Relaxed structures: CoMn on amorphous Al2O3

The learned potential PET-MAD made the oxide and the electrode by melting and quenching. DFT then relaxed the atoms toward forces of 0.1 eV/Å.

A periodic stack of oxide and electrode (Al58Co53Mn52O87), relaxed in r2SCAN:
250
Lattice="10.5 0 0 0 10.5 0 0 0 27.184" pbc="T T T"
Al 0.61 0.244 0.186
O 8.56 2.231 0.196
Al 1.984 6.042 0.178
Al 2.651 9.137 0.204
O 5.935 6.536 0.479
O 8.386 8.171 0.54
O 0.379 6.548 0.576
Al 8.046 9.983 0.641
Al 1.191 2.854 0.72
O 8.622 5.62 0.656
O 3.929 10.052 0.74
Al 4.304 1.2 0.918
O 2.973 2.397 0.853
Al 4.627 5.601 1.201
O 10.238 3.799 1.264
O 1.307 9.295 1.317
Al 6.932 7.642 1.374
O 6.533 9.287 1.609
O 0.505 1.328 1.661
O 3.026 6.14 1.685
Al 10.006 5.454 1.936
Al 8.83 2.185 1.983
O 8.198 0.492 2.102
O 5.469 1.358 2.198
O 7.443 3.277 2.365
O 5.332 4.75 2.489
Al 6.515 0.024 2.865
O 6.874 6.843 2.944
Al 7.211 4.967 2.981
Al 1.468 9.256 3.05
O 0.598 6.005 3.211
Al 2.285 6.269 3.28
Al 6.085 2.591 3.368
O 8.884 5.33 3.357
Al 0.442 1.046 3.45
O 9.694 2.317 3.544
O 2.116 0.266 3.696
O 10.356 9.773 3.699
O 2.244 7.929 3.939
O 5.586 9.303 4.034
Al 4.684 4.724 4.147
O 2.865 4.867 4.158
O 6.799 1.184 4.262
O 4.534 2.933 4.252
Al 6.03 7.594 4.273
O 6.531 4.263 4.485
O 4.743 6.468 4.694
Al 9.822 5.857 4.803
Al 9.989 2.863 5.184
O 0.751 1.649 5.264
Al 10.035 9.252 5.35
O 0.323 4.422 5.424
O 10.431 7.484 5.437
Al 2.057 0.532 5.506
Al 4.834 9.829 5.54
O 3.801 0.723 5.704
Al 2.063 4.572 5.716
O 6.889 7.778 5.793
Al 1.861 7.866 5.755
Al 7.329 1.258 5.934
Al 4.398 2.387 5.898
O 8.467 2.671 6.004
O 8.422 5.476 6.019
O 8.646 10.14 5.991
O 3.818 8.463 6.137
O 1.213 9.543 6.082
Al 7.124 4.05 6.164
O 2.478 6.241 6.309
O 6.053 2.534 6.499
O 2.996 3.304 6.491
Al 4.37 6.635 6.566
O 6.178 10.381 6.595
O 5.809 5.431 6.701
Al 7.426 9.153 6.803
Al 7.426 6.497 7.076
O 8.078 7.987 7.91
Co 2.439 1.974 7.984
Mn 3.735 8.828 8.157
Co 1.346 9.928 8.253
Co 1.785 6.673 8.396
Co 9.809 2.795 8.525
Co 7.894 4.373 8.567
Co 5.432 0.141 8.678
Co 5.787 5.402 8.718
Co 2.175 4.041 9.04
Co 7.135 2.11 9.066
Mn 10.211 5.152 9.059
Co 6.228 7.862 9.127
Mn 4.661 2.608 9.193
Co 3.963 6.709 9.322
Co 3.218 0.357 9.463
Co 0.945 1.402 9.519
Mn 8.728 8.943 9.517
Co 0.059 7.318 10.006
Mn 2.171 8.388 10.003
Mn 9.097 1.205 10.082
Mn 8.071 6.154 10.316
Co 6.955 10.495 10.282
Co 8.63 3.589 10.521
Co 6.297 4.057 10.455
Co 3.956 4.751 10.461
Mn 4.769 9.008 10.531
Mn 1.671 5.713 10.609
Mn 0.233 9.764 10.583
Co 0.42 3.34 10.783
Mn 2.646 2.45 10.884
Co 5.745 6.465 11.01
Mn 4.812 0.929 11.383
Mn 7.173 8.45 11.523
Co 7.058 1.962 11.681
Mn 3.535 7.041 11.849
Co 9.35 7.762 11.875
Co 0.717 1.131 12.013
Co 4.72 3.248 11.982
Mn 2.705 9.814 11.958
Mn 9.875 5.243 12.12
Mn 8.7 0.04 12.244
Co 9.241 2.554 12.484
Co 7.27 4.165 12.57
Mn 2.387 4.501 12.631
Mn 1.283 7.083 12.779
Co 6.426 10.358 12.922
Mn 4.941 5.318 13.01
Co 5.368 8.197 13.013
Mn 0.22 9.255 13.065
Mn 3.027 1.853 13.208
Mn 7.382 6.5 13.188
Mn 0.753 2.873 13.678
Mn 5.668 2.111 13.775
Co 4.332 10.368 13.793
Co 3.297 8.285 13.986
Co 1.817 0.044 14.114
Co 8.01 8.954 14.104
Co 8.862 4.604 14.338
Co 0.567 5.144 14.314
Mn 9.692 7.11 14.269
Mn 7.888 2.42 14.438
Mn 9.814 0.628 14.516
Co 2.779 6.036 14.575
Co 3.981 3.641 14.685
Mn 6.421 4.527 14.977
Mn 5.179 6.677 14.981
Co 1.248 8.428 15.127
Co 6.778 0.521 15.279
Mn 5.6 9.015 15.331
Co 4.21 1.406 15.498
Mn 1.882 1.781 15.635
Co 7.511 7.161 15.627
Co 10.128 2.948 15.858
Mn 3.021 9.844 16.038
Mn 1.76 4.136 16.091
Mn 9.263 5.65 16.439
Mn 9.74 8.371 16.386
Co 8.066 3.624 16.546
Mn 1.184 6.458 16.461
Mn 3.378 7.592 16.512
Mn 5.872 2.683 16.673
Mn 4.018 5.148 16.686
Co 7.632 9.416 16.666
Mn 0.342 0.216 16.768
Mn 8.466 1.306 17.008
Co 5.186 0.142 17.173
Co 3.386 2.66 17.396
Mn 6.67 5.378 17.358
Mn 5.695 7.922 17.537
Co 0.925 2.382 17.914
Co 2.51 0.616 17.98
Mn 1.367 8.633 18.079
Co 9.791 3.91 18.201
Mn 8.137 7.541 18.189
Co 3.787 9.248 18.414
Co 10.267 6.233 18.461
Co 9.342 9.81 18.501
Mn 1.872 4.664 18.567
Mn 4.855 3.994 18.698
Mn 6.98 10.357 18.747
Mn 7.394 3.023 18.962
Mn 3.755 6.797 18.98
Mn 4.476 1.251 19.285
Co 9.466 1.793 19.337
Co 0.784 0.427 19.369
O 4.821 5.468 20.102
O 5.437 2.743 20.219
O 2.226 5.897 20.175
O 9.881 7.38 20.15
O 7.726 4.434 20.518
O 6.956 7.24 20.701
Al 6.45 5.534 20.844
Al 9.334 3.782 20.948
Al 0.727 6.523 20.939
Al 8.174 0.73 20.953
Al 3.451 5.119 21.233
Al 8.58 7.937 21.165
O 7.749 9.519 21.509
O 0.06 5.006 21.553
O 4.847 9.753 21.63
Al 6.136 8.644 21.669
Al 5.848 2.87 21.893
O 2.764 3.845 22.12
O 7.269 1.783 22.19
O 3.834 6.468 22.262
O 1.16 7.52 22.315
O 5.827 4.664 22.374
O 4.598 2.01 22.849
O 9.17 3.542 22.811
O 8.868 7.302 22.791
Al 4.223 0.207 22.897
O 6.145 7.617 23.095
Al 2.717 2.589 23.329
Al 0.241 4.435 23.256
O 2.533 0.624 23.378
Al 2.496 6.818 23.379
Al 5.254 6.072 23.457
Al 8.16 2.369 23.637
Al 10.389 7.413 23.745
O 1.05 2.97 23.865
O 0.963 5.911 24.072
Al 7.654 7.397 24.184
O 2.863 8.44 24.167
O 0.118 9.214 24.176
O 9.313 1.238 24.43
Al 1.79 9.829 24.378
O 5.08 0.175 24.46
O 3.879 6.139 24.611
O 7.729 9.195 24.627
O 6.771 2.382 24.733
Al 5.046 1.937 24.771
O 6.621 5.979 24.776
O 3.551 2.9 24.898
Al 9.246 10.041 25.006
Al 10.465 2.465 25.141
O 9.239 7.115 25.214
O 9.559 3.9 25.445
Al 3.926 7.68 25.4
Al 6.222 9.753 25.423
O 5.389 8.368 25.852
O 1.808 10.043 26.128
Al 6.141 5.348 26.32
O 0.814 1.842 26.482
O 6.997 0.304 26.591
Al 6.94 2.161 26.598
Al 3.461 3.395 26.59
O 5.077 2.035 26.652
O 7.035 3.965 26.74
O 2.799 7.498 26.735
O 9.576 10.14 26.749
O 4.511 4.769 26.857
Al 9.378 6.976 26.942
Al 8.818 3.99 27.038
O 1.935 4.339 26.958

A periodic stack of oxide and electrode (Al58Co53Mn52O87), relaxed in r2SCAN:
250
Lattice="10.5 0 0 0 10.5 0 0 0 26.121" pbc="T T T"
O 7.615 0.314 0.033
O 9.906 1.34 0.117
O 4.913 1.389 0.13
O 7.349 3.038 0.214
O 2.33 2.163 0.355
O 6.739 8.08 0.408
O 2.157 10.251 0.434
Al 2.105 8.355 0.629
O 3.97 8.342 0.791
Al 8.316 1.744 0.934
O 5.238 4.104 0.929
Al 0.361 10.432 0.892
Al 6.97 4.673 1.108
Al 1.209 5.083 1.135
O 0.083 3.604 1.227
O 2.042 6.751 1.406
O 0.518 8.777 1.564
Al 2.6 1.073 1.732
O 10.157 5.851 1.815
O 2.621 4.62 2.137
Al 7.1 7.748 2.111
Al 4.134 3.814 2.241
O 6.605 6.098 2.226
O 0.925 0.868 2.401
O 7.89 4.081 2.524
Al 10.375 7.449 2.469
Al 4.317 8.701 2.456
O 8.69 1.405 2.562
Al 9.617 4.331 2.573
O 3.611 2.219 2.789
O 3.579 10.247 2.753
O 8.674 7.905 2.905
O 6.032 8.963 2.874
Al 2.52 6.141 3.107
Al 10.178 1.622 3.408
O 3.908 7.255 3.43
O 5.098 4.383 3.664
O 1.055 6.992 3.7
O 0.034 3.377 3.789
Al 6.939 5.09 3.786
Al 4.123 0.991 3.871
O 5.843 0.991 4.342
O 8.774 5.653 4.42
O 2.461 4.877 4.543
Al 6.283 9.776 4.458
O 6.598 6.82 4.696
Al 8.332 7.409 4.679
Al 4.904 7.223 4.91
O 9.907 0.824 4.969
Al 4.047 4.396 5.107
O 7.751 9.21 5.116
O 7.2 3.906 5.188
Al 0.954 4.01 5.205
O 3.203 0.677 5.312
O 4.853 8.99 5.256
Al 6.427 2.358 5.411
Al 0.873 7.175 5.405
O 9.876 8.093 5.394
Al 9.365 9.76 5.587
O 2.149 8.318 5.757
O 4.703 2.885 5.933
O 4.385 5.908 5.893
Al 8.707 4.699 5.989
O 0.459 5.564 6
Al 3.316 9.582 6.068
O 1.931 2.918 6.172
O 9.848 3.315 6.264
O 7.552 1.539 6.458
Al 9.34 1.628 6.612
Al 3.229 1.861 6.672
Co 6.877 7.278 7.174
O 9.553 10.387 7.189
Co 4.929 5.82 7.67
Co 1.858 8.21 7.698
Co 1.316 5.687 7.771
Co 9.085 6.755 7.81
Co 4.663 8.467 7.884
Mn 0.959 2.947 7.986
Mn 5.342 3.165 8.028
Co 7.231 5.224 7.982
Co 7.254 1.416 8.415
Mn 6.842 9.425 8.432
Co 3.046 10.232 8.356
Co 10.119 9.192 8.553
Co 5.014 0.66 8.676
Mn 3.295 4.245 8.849
Co 9.593 4.626 8.836
Co 3.047 1.917 9.011
Mn 3.226 6.79 9.224
Co 0.441 7.148 9.226
Co 9.399 2.232 9.377
Mn 5.907 7.179 9.433
Mn 0.826 0.541 9.51
Mn 7.334 3.486 9.603
Co 8.448 7.963 9.762
Co 2.104 8.845 9.916
Mn 1.221 4.893 9.966
Mn 5.398 4.944 9.979
Co 7.884 5.796 10.093
Co 4.537 9.104 10.071
Mn 8.468 10.436 10.089
Co 6.03 0.382 10.639
Mn 4.841 2.627 10.591
Mn 1.412 2.727 10.708
Mn 3.217 0.513 11.008
Co 9.5 3.721 11.145
Mn 9.921 6.077 11.13
Mn 10.496 8.795 11.107
Co 6.828 8.737 11.183
Co 7.347 2.064 11.344
Co 1.739 6.883 11.291
Co 3.493 4.937 11.523
Mn 9.63 1.227 11.648
Mn 4.103 7.353 11.671
Mn 6.106 6.332 11.92
Mn 7.655 4.605 12.219
Co 8.255 7.044 12.382
Mn 2.278 8.964 12.364
Co 4.799 9.615 12.408
Mn 1.082 0.676 12.517
Co 3.033 2.581 12.462
Mn 1.235 4.751 12.492
Mn 8.864 9.227 12.619
Co 4.985 1.392 12.751
Mn 5.551 3.78 12.925
Mn 7.069 0.311 13.005
Mn 0.177 2.882 13.136
Co 0.091 6.951 13.11
Co 8.339 2.563 13.344
Mn 2.371 6.645 13.6
Mn 6.457 8.242 13.593
Co 9.484 4.983 13.719
Co 4.752 6.107 13.812
Mn 3.101 0.213 13.923
Mn 0.402 9.073 13.909
Mn 3.297 4.326 13.97
Co 9.279 0.529 14.169
Mn 3.987 8.281 14.253
Co 7.057 5.974 14.364
Mn 2.017 2.279 14.708
Mn 8.812 7.556 14.742
Mn 5.436 10.204 14.826
Mn 4.534 2.27 15.007
Co 7.532 3.926 15.067
Mn 1.038 4.598 15.141
Mn 7.193 1.627 15.337
Co 0.82 0.425 15.377
Mn 9.716 2.68 15.467
Co 0.615 6.904 15.525
Mn 5.265 4.588 15.566
Mn 2.092 8.747 15.563
Mn 7.733 9.754 15.842
Mn 3.182 6.254 15.95
Mn 5.748 7.301 15.999
Mn 9.224 5.33 16.186
Co 10.031 9.107 16.21
Mn 3.167 0.677 16.39
Mn 3.072 3.639 16.757
Co 5.48 0.643 16.906
Co 9.646 0.825 17.033
Mn 4.039 8.929 17.004
Co 1.272 1.99 17.081
Co 6.834 5.305 17.136
Co 7.992 7.348 17.099
Co 5.613 2.976 17.335
Co 8.04 3.256 17.282
Co 1.279 5.322 17.422
Co 10.306 3.632 17.58
Co 7.481 1.074 17.731
Co 10.406 7.335 17.665
Co 4.535 5.403 17.763
Co 2.179 7.377 17.761
Mn 1.236 9.767 17.804
Mn 6.337 9.073 17.957
Co 9.055 9.077 18.329
Mn 8.91 5.535 18.717
Al 3.162 1.016 18.994
O 4.524 2.355 19.23
O 1.942 10.28 19.52
O 7.378 9.272 19.6
O 7.311 1.433 19.664
O 4.562 4.952 19.663
O 2.094 2.399 19.821
Al 8.623 2.785 19.798
O 9.829 4.173 19.898
O 4.531 10.49 19.933
Al 8.429 0.12 20.147
O 9.783 1.46 20.126
Al 3.513 3.571 20.073
Al 7.428 7.557 20.113
Al 5.635 1.358 20.157
O 5.511 7.615 20.279
Al 0.547 0.298 20.359
Al 0.915 3.613 20.438
O 9.856 9.454 20.493
O 2.177 4.84 20.613
O 7.248 5.695 20.626
Al 5.473 5.911 20.714
Al 4.561 9.005 20.854
O 8.155 3.062 21.57
O 5.898 1.852 21.778
O 7.9 7.903 21.823
O 8.032 0.046 21.873
O 3.801 3.391 21.889
Al 8.159 4.796 21.89
O 3.132 8.945 21.885
O 0.963 0.435 22.058
Al 3.13 5.008 22.089
O 0.613 3.222 22.152
Al 9.162 9.105 22.157
O 4.706 5.843 22.311
O 5.484 9.474 22.292
Al 7.56 1.634 22.63
O 9.572 5.433 22.701
Al 1.66 9.436 22.672
O 0.173 8.525 22.93
Al 0.249 1.739 23.017
Al 6.798 8.633 23.03
Al 4.855 2.485 23.052
Al 0.458 4.565 23.293
O 1.998 5.502 23.299
O 7.228 4.908 23.388
Al 4.103 9.932 23.371
O 9.145 1.33 23.616
O 3.875 1.185 23.698
Al 5.583 5.524 23.904
O 6.469 1.614 24.101
O 6.36 7.271 24.116
O 8.152 9.172 24.061
O 2.486 9.821 24.141
O 5.023 3.809 24.3
O 1.243 1.881 24.395
Al 8.703 5.107 24.486
Al 0.075 8.063 24.64
O 10.008 3.907 24.662
O 5.199 9.478 24.768
O 9.364 6.849 24.898
Al 8.956 0.161 24.966
Al 2.545 6.011 24.953
O 4.279 6.394 24.998
Al 2.622 0.967 25.081
O 1.657 7.542 25.172
Al 7.74 7.364 25.288
Al 6.041 0.423 25.374
O 10.245 9.566 25.455
O 1.713 4.67 25.642
Al 5.111 7.897 25.623
Al 0.686 2.87 25.846
Al 5.626 2.928 25.761
O 7.525 5.598 25.807

A periodic stack of oxide and electrode (Al58Co53Mn52O87), relaxed in r2SCAN:
250
Lattice="10.5 0 0 0 10.5 0 0 0 26.9214" pbc="T T T"
O 8.558 8.116 0.127
O 0.313 0.001 0.17
O 8.03 1.396 0.223
O 5.851 7.156 0.261
Al 6.666 8.693 0.362
O 5.763 10.336 0.484
Al 6.576 5.647 0.616
Al 9.535 0.944 0.894
Al 9.449 6.785 0.881
Al 1.774 0.849 1.176
Al 3.553 5.598 1.212
O 5.188 4.796 1.427
O 8.057 5.941 1.639
Al 1.837 8.181 1.566
Al 6.961 0.551 1.768
O 0.309 1.81 1.795
O 0.474 7.037 1.755
O 3.334 7.235 2.015
O 7.059 9.186 2.041
O 2.3 4.663 2.051
O 2.084 9.826 2.092
O 6.023 1.975 2.182
O 2.713 1.677 2.444
O 8.726 0.576 2.454
Al 5.63 3.548 2.711
Al 1.11 5.677 2.996
Al 10.089 1.212 3.33
Al 2.552 3.187 3.349
O 9.95 5.157 3.413
Al 8.221 5.553 3.354
Al 2.46 0.304 3.638
O 7.006 4.24 3.649
O 4.189 3.883 3.743
Al 6.892 8.638 3.664
Al 3.607 7.643 3.768
O 1.727 7.126 3.963
O 8.053 7.242 3.973
O 5.434 7.636 4.003
O 0.649 10.492 4.132
O 1.525 4.283 4.339
O 3.405 9.403 4.334
O 9.859 2.455 4.474
O 6.898 10.192 4.483
O 2.642 1.758 4.749
Al 10.298 4.178 4.934
Al 4.033 4.793 5.232
O 3.67 6.506 5.281
O 5.571 2.357 5.433
Al 7.004 3.863 5.46
O 8.589 5.09 5.494
Al 6.726 0.99 5.612
Al 8.603 6.928 5.641
Al 0.271 9.565 5.575
Al 5.468 6.972 5.699
Al 1.33 7.148 5.682
O 10.112 7.895 5.651
Al 3.888 2.068 5.894
O 5.704 5.123 5.861
O 7.888 2.35 6.046
Al 3.525 9.429 6.105
Al 9.597 1.939 6.206
O 7.105 7.527 6.347
O 1.823 8.815 6.33
O 3.304 3.714 6.446
O 9.908 0.235 6.523
O 0.994 5.664 6.483
O 0.085 3.329 6.609
O 4.842 8.416 6.636
O 3.843 0.519 6.68
O 6.697 0.07 7.085
Al 1.607 4.077 7.152
Al 6.432 8.871 7.392
Co 4.596 4.486 8.105
Co 0.824 6.219 8.446
Mn 9.923 9.822 8.38
Co 3.877 0.678 8.551
Mn 1.838 8.582 8.671
Mn 7.468 0.539 8.813
Co 3.648 6.586 8.845
Co 9.276 3.745 8.925
Co 1.481 0.756 8.997
Co 6.03 6.633 8.963
Co 8.107 8.106 8.961
Co 5.562 2.659 9.1
Co 2.415 4.683 9.251
Co 8.723 5.938 9.335
Co 0.899 2.948 9.469
Co 6.854 4.556 9.548
Mn 4.159 8.862 9.469
Co 10.328 7.656 9.843
Co 9.739 1.145 9.913
Mn 3.305 2.512 9.999
Mn 6.316 9.027 10.098
Co 5.266 0.789 10.368
Mn 7.803 2.527 10.383
Mn 4.519 4.884 10.481
Co 2.902 0.059 10.591
Mn 0.182 5.239 10.582
Co 2.196 6.63 10.591
Co 0.688 9.677 10.703
Mn 8.821 9.307 10.785
Mn 7.2 6.855 10.985
Mn 4.897 7.152 11.309
Mn 9.924 3.067 11.432
Co 7.299 0.445 11.454
Co 1.203 1.486 11.455
Co 5.742 2.818 11.498
Mn 1.975 4.009 11.622
Mn 8.268 4.699 11.805
Mn 2.757 8.527 11.843
Co 9.311 6.848 11.878
Co 4.795 9.7 11.943
Co 9.686 0.663 12.287
Mn 3.417 1.529 12.432
Co 6.063 5.118 12.421
Co 7.019 8.866 12.495
Co 0.956 7 12.613
Co 8.021 2.32 12.823
Mn 4.129 3.953 12.907
Mn 3.206 6.02 12.966
Co 0.092 4.796 13.098
Mn 9.637 8.828 13.123
Mn 1.419 10.131 13.117
Mn 5.802 0.941 13.191
Mn 4.961 7.883 13.594
Mn 7.458 6.857 13.665
Co 10.271 2.443 13.778
Mn 7.94 0.127 14.045
Mn 6.153 3.113 13.979
Co 1.931 3.644 14.074
Mn 2.636 8.138 14.218
Mn 8.338 4.379 14.277
Mn 3.91 10.25 14.328
Co 9.634 6.467 14.359
Mn 5.691 5.62 14.624
Co 1.77 1.408 14.707
Mn 4.01 2.281 14.693
Mn 1.595 5.995 14.933
Co 6.189 9.281 14.873
Mn 0.501 8.184 14.973
Mn 10.113 0.146 15.141
Mn 8.183 1.989 15.418
Co 3.72 4.524 15.361
Mn 8.538 8.41 15.465
Co 10.359 4.464 15.581
Co 5.818 1.037 15.715
Mn 3.846 6.875 15.702
Mn 1.989 9.84 15.752
Co 10.434 2.331 16.149
Mn 6.579 3.821 16.1
Mn 2.188 3.048 16.446
Co 8.001 5.846 16.371
Mn 6.316 7.475 16.373
Co 3.464 0.905 16.636
Mn 4.455 9.259 16.62
Mn 10.289 6.551 16.866
Co 1.95 7.867 16.928
Co 5.141 5.332 17.125
Mn 7.312 10.06 17.07
Mn 4.658 2.898 17.201
Co 10.387 9.155 17.152
Co 8.731 3.63 17.259
Mn 2.234 5.464 17.255
Co 1.176 0.802 17.352
Co 7.073 1.949 17.658
Mn 9.308 0.961 17.776
Co 8.399 7.995 17.877
Co 5.235 0.634 18.075
Mn 0.511 3.938 18.118
Mn 3.832 7.065 18.311
Co 2.704 9.697 18.258
Co 6.729 4.011 18.535
Co 8.967 5.568 18.631
Mn 5.872 8.781 18.646
Mn 6.605 6.369 18.683
Mn 2.563 2.199 18.796
Co 3.743 4.431 18.769
Al 8.37 9.666 19.845
O 9.519 0.673 19.856
O 10.097 8.786 19.938
Al 8.078 1.929 20.047
O 3.204 6.486 20.294
O 2.405 9.704 20.349
Al 0.523 10.245 20.426
O 1.447 1.595 20.52
O 6.743 3.192 20.559
O 3.648 3.705 20.642
O 9.35 5.821 20.585
O 6.561 5.859 20.559
O 7.284 0.404 20.74
O 4.594 1.093 20.664
O 9.197 3.168 20.792
Al 3.298 8.203 20.753
O 5.138 8.741 20.767
Al 7.912 4.62 20.871
Al 5.101 2.805 21.021
Al 9.513 7.536 20.971
Al 2.908 0.745 21.095
Al 6.411 7.48 21.173
O 7.942 8.346 21.227
Al 0.364 2.848 21.293
Al 2.719 5.069 21.307
Al 5.752 10.373 21.313
O 1.026 4.514 21.592
O 0.573 9.926 22.201
Al 10.072 5.42 22.422
O 0.003 7.163 22.379
O 2.876 7.945 22.433
O 8.151 5.068 22.599
O 2.887 0.927 22.788
O 5.174 2.655 22.765
O 5.851 7.128 22.808
O 0.27 2.169 22.881
O 3.557 5.247 22.896
O 5.482 10.318 23.013
Al 4.085 6.919 23.277
Al 1.095 8.28 23.317
Al 1.22 0.584 23.428
Al 6.914 5.883 23.607
Al 4.399 1.27 23.72
Al 4.519 3.963 23.802
O 10.338 4.84 24.094
O 5.693 5.016 24.401
O 1.769 9.598 24.362
O 3.528 2.743 24.548
Al 0.018 2.958 24.483
O 1.685 6.887 24.531
Al 5.38 9.327 24.525
O 8.109 6.477 24.742
O 4.285 7.891 24.753
O 9.999 8.711 24.76
O 0.939 1.423 25.008
O 4.398 0.153 25.118
O 8.878 3.108 25.14
Al 8.456 8.131 25.288
O 6.9 8.979 25.313
Al 8.877 4.952 25.424
Al 1.127 5.485 25.539
Al 2.288 2.363 25.665
O 1.254 3.74 25.711
Al 2.889 7.467 25.717
Al 0.746 9.463 25.771
O 5.794 2.281 25.852
Al 7.419 2.728 26.158
O 7.468 4.494 26.528
O 10.091 5.773 26.474
O 2.825 5.888 26.524
Al 4.815 1.039 26.585
O 1.913 8.473 26.743
O 3.017 1.406 26.909
